Relaxed structures from a DFT study of the asymmetric 55.9° tilt grain boundary about [110], (-1 1 11)/(-7 7 5) in CsCl-type RuAl

They can include metastable forms and reference structures, such as a clean host or a free molecule. Learned potentials proposed many of the starting structures, and made any amorphous part.

A form of the boundary (191 Al and 191 Ru atoms), relaxed in r2SCAN:
382
Lattice="4.2186 0 0.0013 2.1093 23.3935 0.0069 -0.0063 4.7298 51.93" pbc="T T T"
Ru 3.164 11.697 0
Al 3.164 22.353 0.126
Ru 1.055 9.589 0.278
Al 5.274 20.265 0.388
Ru 3.164 7.494 0.555
Al 3.163 18.185 0.65
Ru 1.055 5.401 0.833
Al 5.273 16.096 0.917
Ru 3.164 3.315 1.1
Al 3.164 13.994 1.191
Ru 1.055 1.23 1.361
Al 5.274 11.89 1.465
Ru 5.273 22.535 1.617
Al 3.164 9.78 1.745
Ru 3.165 20.46 1.874
Al 1.055 7.676 2.035
Ru 5.273 18.372 2.138
Al 3.164 5.591 2.317
Ru 3.165 16.286 2.393
Al 1.055 3.508 2.586
Ru 5.274 14.187 2.656
Al 3.165 1.419 2.847
Ru 3.165 12.077 2.927
Al 3.164 22.728 3.104
Ru 1.056 9.972 3.211
Al 5.274 20.635 3.369
Ru 3.164 7.872 3.509
Al 3.164 18.564 3.622
Ru 1.055 5.782 3.81
Al 5.274 16.476 3.872
Ru 3.164 3.695 4.077
Al 3.164 14.391 4.117
Ru 1.056 1.61 4.333
Al 5.275 12.275 4.386
Ru 5.273 22.91 4.594
Al 3.164 10.16 4.674
Ru 3.165 20.827 4.855
Al 1.056 8.051 4.985
Ru 5.273 18.735 5.123
Al 3.164 5.967 5.293
Ru 3.166 16.667 5.357
Al 1.055 3.901 5.564
Ru 5.274 14.574 5.594
Al 3.165 1.808 5.826
Ru 3.166 12.497 5.83
Ru 1.055 10.353 6.113
Al 3.164 23.099 6.076
Al 5.275 20.981 6.35
Ru 3.167 8.233 6.463
Al 3.163 18.918 6.605
Ru 1.056 6.16 6.813
Al 5.276 16.826 6.851
Ru 3.165 4.112 7.092
Al 3.164 14.783 7.072
Ru 1.056 2.025 7.29
Al 5.276 12.673 7.289
Al 3.163 10.623 7.489
Ru 5.274 23.258 7.526
Ru 3.167 21.152 7.834
Al 1.059 8.388 7.932
Ru 5.273 19.053 8.128
Al 3.165 6.387 8.409
Ru 3.168 17.046 8.373
Al 1.055 4.342 8.605
Ru 5.273 14.927 8.566
Al 3.166 2.15 8.757
Ru 3.167 12.877 8.774
Al 3.164 23.48 8.934
Ru 1.055 10.701 8.956
Ru 3.169 8.794 9.236
Al 5.277 21.241 9.327
Al 3.164 19.279 9.681
Al 5.276 17.172 9.914
Al 3.164 15.148 10.027
Ru 3.165 4.446 10.087
Ru 1.055 6.754 10.122
Ru 1.057 2.341 10.239
Al 5.276 12.908 10.204
Al 3.164 10.953 10.294
Ru 5.274 23.504 10.403
Ru 3.167 21.572 10.689
Al 3.163 7.926 11.368
Ru 3.166 17.395 11.357
Ru 1.054 9.467 11.493
Ru 5.274 19.507 11.517
Al 3.166 2.289 11.605
Al 1.055 4.534 11.587
Ru 3.166 13.108 11.642
Ru 5.275 15.071 11.561
Al 3.164 23.697 11.741
Ru 3.164 5.758 12.355
Al 3.165 10.757 12.767
Al 3.166 15.485 12.813
Al 3.164 20.531 12.792
Al 5.275 17.253 12.944
Al 1.055 7.202 12.963
Ru 1.056 12.35 12.993
Ru 5.274 22.113 12.961
Ru 1.057 2.363 13.105
Ru 3.165 8.513 13.74
Al 3.166 3.703 13.818
Ru 3.166 18.342 13.867
Ru 1.056 4.977 14.25
Al 3.165 13.356 14.165
Al 3.165 23.354 14.25
Al 1.056 9.894 14.295
Ru 5.274 14.875 14.424
Al 5.275 19.809 14.457
Ru 3.165 1.353 14.697
Al 3.165 6.269 14.992
Ru 3.166 11.148 15.162
Ru 3.165 21.078 15.212
Al 3.165 16.148 15.358
Al 1.056 2.685 15.624
Ru 1.056 7.613 15.577
Al 1.056 12.559 15.746
Ru 5.275 17.529 15.695
Al 5.275 22.435 15.863
Ru 3.166 4.019 16.247
Al 3.165 8.884 16.335
Ru 3.166 13.88 16.511
Al 3.165 18.82 16.504
Ru 3.166 23.744 16.682
Al 1.057 5.35 16.842
Ru 1.056 10.265 16.937
Al 5.275 15.261 17.06
Ru 5.275 20.172 17.103
Al 3.165 1.689 17.318
Ru 3.166 6.644 17.541
Al 3.165 11.584 17.693
Ru 3.167 16.566 17.783
Al 3.166 21.459 17.83
Ru 1.056 3.038 18.085
Al 1.057 7.992 18.158
Ru 1.056 12.951 18.31
Al 5.276 17.908 18.337
Ru 5.276 22.808 18.504
Al 3.165 4.375 18.768
Ru 3.167 9.308 18.874
Al 3.166 14.271 19.023
Ru 3.167 19.205 19.066
Al 3.166 24.131 19.232
Ru 1.056 5.711 19.406
Al 1.058 10.657 19.503
Ru 5.275 15.62 19.625
Al 5.276 20.534 19.7
Ru 3.167 2.076 19.91
Al 3.165 7.033 20.085
Ru 3.168 11.978 20.217
Al 3.166 16.932 20.32
Ru 3.167 21.855 20.412
Al 1.058 3.421 20.618
Ru 1.056 8.373 20.734
Al 1.058 13.328 20.855
Ru 5.275 18.264 20.945
Al 5.276 23.187 21.084
Ru 3.167 4.752 21.294
Al 3.166 9.694 21.421
Ru 3.168 14.647 21.542
Al 3.166 19.582 21.63
Ru 3.167 24.519 21.786
Al 1.058 6.089 21.954
Ru 1.057 11.034 22.072
Al 5.277 15.984 22.184
Ru 5.276 20.913 22.291
Al 3.167 2.461 22.467
Ru 3.168 7.416 22.63
Al 3.166 12.362 22.757
Ru 3.168 17.307 22.858
Al 3.167 22.239 22.978
Ru 1.058 3.798 23.158
Al 1.059 8.75 23.291
Ru 1.058 13.695 23.411
Al 5.277 18.636 23.513
Ru 5.277 23.573 23.655
Al 3.167 5.133 23.841
Ru 3.169 10.077 23.966
Al 3.167 15.024 24.084
Ru 3.168 19.964 24.188
Al 3.168 24.906 24.345
Ru 1.058 6.466 24.507
Al 1.059 11.409 24.629
Ru 5.277 16.355 24.743
Al 5.278 21.292 24.86
Ru 3.168 2.846 25.027
Al 3.168 7.795 25.184
Ru 3.169 12.737 25.3
Al 3.169 17.684 25.411
Ru 3.169 22.625 25.537
Al 1.059 4.183 25.713
Ru 1.059 9.125 25.851
Al 1.06 14.069 25.964
Ru 5.278 19.012 26.078
Al 5.279 23.954 26.216
Ru 3.169 5.513 26.392
Al 3.169 10.453 26.518
Ru 3.169 15.4 26.629
Al 3.17 20.343 26.745
Ru 3.17 25.291 26.902
Al 1.06 6.845 27.069
Ru 1.06 11.782 27.186
Al 5.279 16.728 27.3
Ru 5.279 21.672 27.422
Al 3.17 3.231 27.584
Ru 3.17 8.173 27.741
Al 3.17 13.113 27.845
Ru 3.169 18.06 27.963
Al 3.17 23.004 28.088
Ru 1.061 4.564 28.273
Al 1.06 9.501 28.415
Ru 5.28 14.442 28.518
Al 5.279 19.387 28.637
Ru 5.28 24.339 28.771
Al 3.171 5.898 28.951
Ru 3.17 10.83 29.07
Al 3.172 15.775 29.172
Ru 3.17 20.722 29.299
Al 3.171 25.676 29.461
Ru 1.062 7.225 29.638
Al 1.061 12.153 29.745
Ru 5.281 17.104 29.857
Al 5.28 22.048 29.975
Ru 3.171 3.618 30.143
Al 3.172 8.555 30.299
Ru 3.17 13.49 30.387
Al 3.172 18.443 30.508
Ru 3.171 23.385 30.635
Al 1.062 4.95 30.844
Ru 1.063 9.873 30.984
Al 5.28 14.809 31.074
Ru 5.282 19.765 31.195
Al 5.28 24.716 31.311
Ru 3.171 6.282 31.517
Al 3.172 11.205 31.608
Ru 3.17 16.16 31.712
Al 3.173 21.104 31.843
Ru 3.171 26.061 32.019
Al 1.062 7.603 32.228
Ru 1.063 12.517 32.304
Al 5.28 17.48 32.425
Ru 5.282 22.426 32.523
Al 3.171 4.006 32.697
Ru 3.171 8.932 32.863
Al 3.172 13.867 32.906
Ru 3.17 18.83 33.054
Al 3.173 23.762 33.161
Ru 1.062 5.329 33.425
Al 1.062 10.23 33.592
Ru 5.282 15.186 33.618
Al 5.281 20.145 33.771
Ru 5.282 25.099 33.843
Al 3.172 6.678 34.099
Ru 3.171 11.572 34.146
Al 3.172 16.554 34.236
Ru 3.172 21.493 34.387
Al 3.173 26.448 34.61
Ru 1.063 7.965 34.826
Al 1.063 12.876 34.869
Ru 5.282 17.872 34.991
Al 5.281 22.787 35.087
Ru 3.172 4.393 35.246
Al 3.173 9.318 35.424
Ru 3.172 14.257 35.418
Al 3.173 19.253 35.593
Ru 3.172 24.118 35.681
Al 1.063 5.702 36.066
Ru 1.063 10.608 36.233
Al 5.281 15.578 36.183
Al 5.282 25.452 36.305
Ru 5.282 20.524 36.352
Al 3.173 11.99 36.571
Ru 3.172 7.059 36.717
Ru 3.172 16.989 36.767
Al 3.173 21.868 36.937
Ru 1.064 3.39 37.225
Al 1.063 8.328 37.471
Ru 1.064 13.263 37.505
Al 5.282 18.243 37.634
Al 3.173 4.783 37.679
Ru 5.282 23.16 37.679
Al 3.173 14.781 37.764
Ru 3.172 9.795 38.062
Al 3.172 24.435 38.111
Ru 3.173 19.624 38.188
Ru 5.281 25.774 38.824
Ru 5.281 15.787 38.935
Ru 1.064 6.024 38.968
Al 1.063 10.884 38.984
Al 5.283 20.935 38.966
Al 3.174 7.606 39.137
Al 3.172 12.652 39.115
Al 3.172 17.38 39.162
Ru 3.173 22.379 39.574
Al 3.174 4.44 40.187
Ru 3.172 15.03 40.287
Al 5.282 23.603 40.341
Al 3.172 25.848 40.323
Ru 1.064 8.63 40.411
Ru 1.063 13.066 40.367
Ru 5.284 18.67 40.436
Ru 3.172 10.742 40.572
Al 3.175 20.212 40.561
Ru 3.17 6.566 41.24
Ru 1.064 4.633 41.526
Al 3.174 17.184 41.635
Al 1.062 15.229 41.724
Ru 5.281 25.796 41.69
Ru 5.283 21.383 41.806
Ru 3.173 23.691 41.842
Al 3.173 12.989 41.902
Al 1.062 10.966 42.014
Al 3.174 8.858 42.248
Al 1.061 6.897 42.601
Ru 3.168 19.343 42.693
Al 3.174 4.657 42.995
Ru 5.283 17.437 42.973
Ru 3.171 15.26 43.155
Al 3.172 25.987 43.172
Al 5.283 23.795 43.323
Ru 1.065 13.21 43.363
Al 3.173 21.75 43.519
Ru 3.17 11.091 43.556
Ru 1.065 9.084 43.801
Al 5.278 19.749 43.997
Ru 3.171 6.985 44.095
Ru 1.064 4.879 44.403
Al 3.175 17.514 44.44
Al 1.062 15.464 44.64
Ru 5.282 26.113 44.639
Ru 3.173 24.026 44.837
Al 3.174 13.354 44.856
Al 1.062 11.311 45.078
Ru 5.282 21.977 45.115
Al 3.174 9.219 45.324
Ru 3.171 19.904 45.466
Al 1.063 7.156 45.579
Ru 5.283 17.785 45.816
Al 3.174 5.038 45.852
Ru 3.172 15.64 46.099
Al 3.172 26.329 46.103
Ru 1.064 13.563 46.335
Al 5.283 24.236 46.365
Ru 3.172 11.47 46.572
Al 3.174 22.17 46.636
Ru 1.065 9.402 46.805
Al 5.282 20.086 46.944
Ru 3.173 7.31 47.073
Ru 1.065 5.227 47.335
Al 3.173 17.977 47.255
Al 1.063 15.862 47.542
Ru 5.282 26.527 47.595
Al 3.173 13.746 47.811
Ru 3.174 24.442 47.852
Al 1.064 11.661 48.057
Ru 5.283 22.355 48.119
Al 3.174 9.573 48.307
Ru 3.174 20.265 48.419
Al 1.064 7.502 48.559
Ru 5.282 18.165 48.718
Al 3.174 5.409 48.824
Ru 3.173 16.06 49.002
Al 3.173 26.719 49.082
Ru 1.064 13.95 49.273
Al 5.283 24.629 49.343
Ru 3.173 11.851 49.535
Al 3.174 22.546 49.612
Ru 1.065 9.765 49.791
Al 5.283 20.461 49.894
Ru 3.173 7.678 50.055
Al 3.173 18.357 50.183
Ru 1.065 5.603 50.311
Al 1.064 16.247 50.464
Ru 5.283 26.907 50.568
Al 3.174 14.143 50.738
Ru 3.174 24.823 50.829
Al 1.064 12.041 51.011
Ru 5.283 22.736 51.096
Al 3.174 9.952 51.279
Ru 3.174 20.643 51.373
Al 1.064 7.872 51.541
Ru 5.283 18.548 51.65
Al 3.174 5.784 51.803

A form of the boundary (188 Al and 188 Ru atoms), relaxed in r2SCAN:
376
Lattice="4.2186 0 0.0012 2.1093 23.3935 0.0137 -0.0062 8.4252 51.0691" pbc="T T T"
Ru 3.164 22.352 0.132
Al 1.055 9.594 0.282
Ru 5.274 20.271 0.395
Al 3.164 7.499 0.553
Ru 3.164 18.182 0.657
Al 1.055 5.403 0.822
Ru 5.274 16.087 0.921
Al 3.164 3.315 1.086
Ru 3.164 13.983 1.193
Al 1.055 1.225 1.357
Ru 1.055 11.887 1.469
Al 5.273 22.542 1.622
Ru 3.164 9.788 1.751
Al 3.165 20.462 1.885
Ru 1.054 7.688 2.029
Al 5.273 18.379 2.14
Ru 3.164 5.595 2.301
Al 3.165 16.283 2.392
Ru 1.054 3.499 2.572
Al 5.274 14.173 2.658
Ru 3.165 1.421 2.843
Al 3.165 12.064 2.944
Ru 3.164 22.732 3.119
Al 1.055 9.973 3.226
Ru 5.274 20.659 3.378
Al 3.164 7.886 3.501
Ru 3.164 18.567 3.622
Al 1.055 5.787 3.776
Ru 5.274 16.466 3.86
Al 3.164 3.698 4.051
Ru 3.165 14.362 4.12
Al 1.056 1.596 4.342
Ru 1.056 12.257 4.409
Al 5.273 22.922 4.615
Ru 3.165 10.159 4.711
Al 3.165 20.843 4.869
Ru 1.055 8.071 4.987
Al 5.272 18.78 5.097
Ru 3.165 5.991 5.251
Al 3.166 16.664 5.325
Ru 1.054 3.89 5.527
Al 5.274 14.543 5.58
Ru 3.166 1.803 5.817
Al 3.166 12.421 5.876
Ru 3.163 23.092 6.129
Al 1.056 10.34 6.183
Ru 5.275 21.042 6.395
Al 3.164 8.275 6.461
Ru 3.163 18.946 6.602
Al 1.056 6.193 6.742
Ru 5.276 16.876 6.771
Al 3.163 4.122 6.991
Ru 3.165 14.715 7.004
Al 1.057 1.952 7.304
Ru 1.057 12.596 7.346
Al 5.272 23.295 7.605
Ru 3.165 10.515 7.696
Al 3.166 21.166 7.895
Ru 1.056 8.494 8.002
Al 5.273 19.172 8.091
Ru 3.165 6.439 8.214
Al 3.167 16.996 8.227
Ru 1.054 4.269 8.444
Al 5.274 14.984 8.379
Ru 3.167 2.2 8.721
Al 3.167 12.719 8.794
Ru 3.164 23.352 9.199
Al 1.056 10.741 9.303
Al 3.165 8.752 9.533
Ru 5.276 21.467 9.469
Ru 3.164 19.235 9.632
Al 1.056 6.553 9.688
Ru 5.277 17.234 9.717
Ru 3.165 14.994 9.825
Al 3.163 4.52 9.856
Ru 1.058 13.127 10.106
Al 1.057 2.29 10.219
Al 5.273 23.868 10.453
Ru 1.056 8.85 11.02
Ru 3.165 11.159 11.03
Al 5.273 19.619 11.061
Ru 3.166 6.775 11.172
Al 5.274 15.249 11.182
Al 3.166 17.021 11.155
Ru 1.055 4.533 11.331
Ru 3.165 21.291 11.312
Ru 3.167 2.657 11.621
Al 1.054 12.403 12.293
Ru 3.164 13.947 12.44
Al 5.275 22.368 12.409
Al 3.165 8.994 12.512
Ru 5.275 17.527 12.464
Ru 3.165 23.981 12.464
Al 1.056 6.69 12.557
Al 3.164 4.771 12.689
Al 3.165 19.078 12.875
Ru 1.055 10.233 13.258
Ru 5.275 20.226 13.524
Al 5.274 15.235 13.682
Al 5.274 25.11 13.768
Ru 1.055 3.27 13.922
Al 3.165 11.679 13.881
Ru 3.166 6.855 14.034
Ru 3.164 16.698 13.996
Al 3.165 21.656 14.066
Al 1.056 8.199 14.728
Ru 1.055 12.997 14.659
Ru 5.275 22.919 14.812
Al 5.274 18.009 14.943
Al 3.165 4.494 15.207
Ru 3.165 9.467 15.171
Al 3.165 14.381 15.247
Ru 3.165 19.377 15.417
Al 3.165 24.33 15.41
Ru 1.055 5.87 15.652
Al 1.055 10.765 15.902
Ru 5.275 15.7 16.054
Al 5.274 20.666 16.105
Ru 5.274 25.618 16.171
Ru 3.165 12.112 16.496
Al 3.165 7.198 16.556
Al 3.166 17.075 16.618
Ru 3.165 22.039 16.678
Al 1.056 3.571 16.816
Ru 1.056 8.531 17.168
Al 1.056 13.417 17.228
Ru 5.275 18.394 17.38
Al 5.275 23.339 17.406
Ru 3.165 4.878 17.637
Al 3.166 9.86 17.763
Ru 3.165 14.784 17.853
Al 3.166 19.765 17.962
Ru 3.166 24.69 18.039
Al 1.056 6.215 18.26
Ru 1.057 11.165 18.452
Al 5.274 16.102 18.577
Ru 5.276 21.071 18.647
Al 5.275 25.981 18.773
Ru 3.165 7.56 19.018
Al 3.166 12.505 19.068
Ru 3.165 17.46 19.2
Al 3.167 22.41 19.264
Ru 1.057 3.938 19.446
Al 1.056 8.897 19.687
Ru 1.057 13.825 19.774
Al 5.274 18.79 19.9
Ru 5.276 23.718 19.979
Al 3.166 5.262 20.177
Ru 3.165 10.227 20.324
Al 3.167 15.172 20.413
Ru 3.165 20.126 20.526
Al 3.167 25.05 20.631
Ru 1.057 6.598 20.845
Al 1.056 11.55 20.996
Ru 5.277 16.498 21.104
Al 5.275 21.443 21.201
Ru 5.276 26.373 21.345
Al 3.166 7.94 21.549
Ru 3.166 12.888 21.641
Al 3.167 17.838 21.753
Ru 3.166 22.774 21.854
Al 1.057 4.315 22.02
Ru 1.058 9.269 22.213
Al 1.057 14.214 22.321
Ru 5.277 19.163 22.43
Al 5.276 24.097 22.544
Ru 3.167 5.645 22.724
Al 3.167 10.605 22.871
Ru 3.167 15.55 22.975
Al 3.168 20.495 23.085
Ru 3.167 25.431 23.214
Al 1.058 6.982 23.4
Ru 1.058 11.932 23.538
Al 5.276 16.878 23.65
Ru 5.277 21.821 23.753
Al 5.277 26.759 23.911
Ru 3.168 8.315 24.087
Al 3.168 13.264 24.198
Ru 3.167 18.209 24.309
Al 3.168 23.15 24.419
Ru 1.058 4.7 24.59
Al 1.059 9.65 24.76
Ru 1.059 14.594 24.866
Al 5.277 19.539 24.979
Ru 5.278 24.482 25.104
Al 3.168 6.033 25.285
Ru 3.169 10.979 25.423
Al 3.168 15.924 25.532
Ru 3.168 20.869 25.642
Al 3.169 25.814 25.779
Ru 1.059 7.365 25.96
Al 1.06 12.308 26.086
Ru 5.278 17.253 26.198
Al 5.278 22.197 26.305
Ru 5.278 27.147 26.475
Al 3.168 8.697 26.646
Ru 3.17 13.638 26.755
Al 3.169 18.583 26.867
Ru 3.169 23.532 26.978
Al 1.06 5.089 27.153
Ru 1.059 10.026 27.311
Al 1.061 14.97 27.414
Ru 5.278 19.915 27.526
Al 5.279 24.865 27.665
Ru 3.17 6.417 27.85
Al 3.169 11.352 27.979
Ru 3.17 16.298 28.09
Al 3.169 21.242 28.193
Ru 3.17 26.202 28.34
Al 1.061 7.75 28.52
Ru 1.06 12.684 28.634
Al 5.28 17.633 28.744
Ru 5.279 22.578 28.851
Al 5.279 27.532 29.044
Ru 3.171 9.073 29.211
Al 3.169 14.009 29.312
Ru 3.17 18.959 29.424
Al 3.17 23.907 29.516
Ru 1.06 5.474 29.719
Al 1.062 10.404 29.863
Ru 1.06 15.349 29.96
Al 5.28 20.297 30.069
Ru 5.28 25.249 30.22
Al 3.17 6.798 30.434
Ru 3.171 11.722 30.538
Al 3.17 16.675 30.651
Ru 3.172 21.62 30.74
Al 3.171 26.585 30.887
Ru 1.061 8.129 31.085
Al 1.062 13.057 31.164
Ru 5.279 18.022 31.291
Al 5.281 22.951 31.378
Ru 5.28 27.91 31.618
Al 3.17 9.437 31.8
Ru 3.172 14.387 31.865
Al 3.17 19.342 31.996
Ru 3.172 24.287 32.046
Al 1.062 5.867 32.291
Ru 1.061 10.776 32.417
Al 1.062 15.745 32.487
Ru 5.28 20.682 32.613
Al 5.281 25.633 32.805
Ru 3.171 7.158 33.025
Al 3.171 12.083 33.103
Ru 3.172 17.063 33.212
Al 3.171 21.988 33.301
Ru 3.172 26.969 33.428
Al 1.062 8.508 33.658
Ru 1.062 13.453 33.685
Al 5.281 18.43 33.836
Ru 5.281 23.316 33.897
Al 5.281 28.277 34.248
Ru 3.172 9.809 34.387
Al 3.171 14.772 34.446
Al 3.172 24.649 34.509
Ru 3.172 19.735 34.569
Ru 1.062 6.229 34.893
Al 1.062 11.181 34.959
Ru 1.062 16.147 35.01
Al 5.281 21.082 35.162
Ru 5.281 25.977 35.413
Ru 3.172 12.471 35.647
Al 3.172 7.517 35.654
Al 3.172 17.466 35.817
Ru 3.172 22.38 35.893
Al 3.172 27.353 35.857
Al 1.063 13.838 36.121
Ru 1.062 8.929 36.253
Al 5.281 23.648 36.336
Ru 5.282 18.85 36.406
Al 3.171 10.192 36.999
Ru 3.171 24.992 37.03
Ru 3.172 15.149 37.068
Ru 5.282 28.577 37.143
Al 3.172 20.169 37.184
Al 1.063 6.737 37.297
Al 1.063 16.612 37.383
Ru 1.062 11.622 37.54
Ru 5.281 21.614 37.807
Al 3.171 12.769 38.19
Al 3.173 27.077 38.376
Al 5.281 25.158 38.507
Ru 3.172 7.867 38.601
Ru 1.062 14.32 38.601
Ru 3.173 17.9 38.624
Al 3.172 22.853 38.552
Al 1.062 9.479 38.655
Al 5.282 19.444 38.772
Ru 3.17 29.19 39.444
Ru 5.282 27.314 39.733
Ru 3.172 10.556 39.752
Al 3.17 14.826 39.909
Al 1.063 16.599 39.882
Ru 3.171 25.073 39.892
Al 1.064 12.228 40.004
Ru 3.172 20.688 40.035
Ru 5.281 22.998 40.044
Al 1.063 7.979 40.612
Al 5.279 29.557 40.845
Ru 5.278 18.72 40.959
Ru 3.172 16.854 41.239
Al 3.173 27.328 41.209
Ru 1.06 14.613 41.347
Ru 3.173 12.612 41.432
Al 5.28 25.294 41.377
Al 3.172 23.095 41.531
Ru 1.06 10.38 41.596
Al 5.28 21.106 41.761
Ru 3.173 8.495 41.866
Al 3.169 19.129 42.271
Ru 3.169 29.647 42.344
Ru 5.282 27.578 42.62
Al 1.063 16.864 42.685
Al 3.17 14.851 42.837
Ru 3.171 25.409 42.85
Al 1.064 12.676 42.973
Ru 5.281 23.353 43.063
Al 3.17 10.681 43.169
Ru 3.171 21.332 43.369
Al 1.065 8.552 43.46
Ru 5.28 19.252 43.719
Al 5.279 29.895 43.76
Ru 3.172 17.132 44.061
Al 3.173 27.726 44.074
Ru 1.061 14.971 44.293
Al 5.281 25.654 44.322
Ru 3.174 12.901 44.463
Al 3.172 23.573 44.604
Ru 1.062 10.805 44.67
Ru 3.174 8.755 44.935
Al 5.281 21.508 44.881
Al 3.171 19.426 45.188
Ru 3.171 30.045 45.247
Al 1.063 17.305 45.485
Ru 5.282 27.957 45.537
Al 3.171 15.183 45.74
Ru 3.171 25.856 45.813
Al 1.064 13.067 45.967
Ru 5.282 23.776 46.077
Al 3.171 11.004 46.195
Al 1.064 8.925 46.45
Ru 3.172 21.689 46.354
Ru 5.281 19.59 46.655
Al 5.28 30.251 46.723
Ru 3.172 17.486 46.945
Al 3.173 28.15 47.013
Ru 1.062 15.382 47.204
Al 5.281 26.061 47.288
Ru 3.173 13.28 47.442
Al 3.173 23.962 47.563
Ru 1.062 11.188 47.687
Al 5.282 21.874 47.838
Ru 3.173 9.115 47.946
Al 3.172 19.784 48.12
Ru 3.172 30.427 48.222
Al 1.063 17.675 48.407
Ru 5.282 28.349 48.492
Al 3.172 15.565 48.673
Ru 3.172 26.253 48.764
Al 1.063 13.468 48.925
Ru 5.282 24.159 49.036
Al 3.172 11.385 49.179
Ru 3.172 22.06 49.313
Al 1.064 9.305 49.443
Ru 1.063 19.96 49.594
Al 5.282 30.622 49.708
Ru 3.172 17.864 49.872
Al 3.173 28.532 49.979
Ru 1.063 15.761 50.143
Al 5.282 26.445 50.242
Ru 3.173 13.666 50.407
Al 3.173 24.349 50.511
Ru 1.063 11.576 50.67
Al 5.282 22.253 50.783
Ru 3.173 9.495 50.932
Al 3.158 20.122 51.069
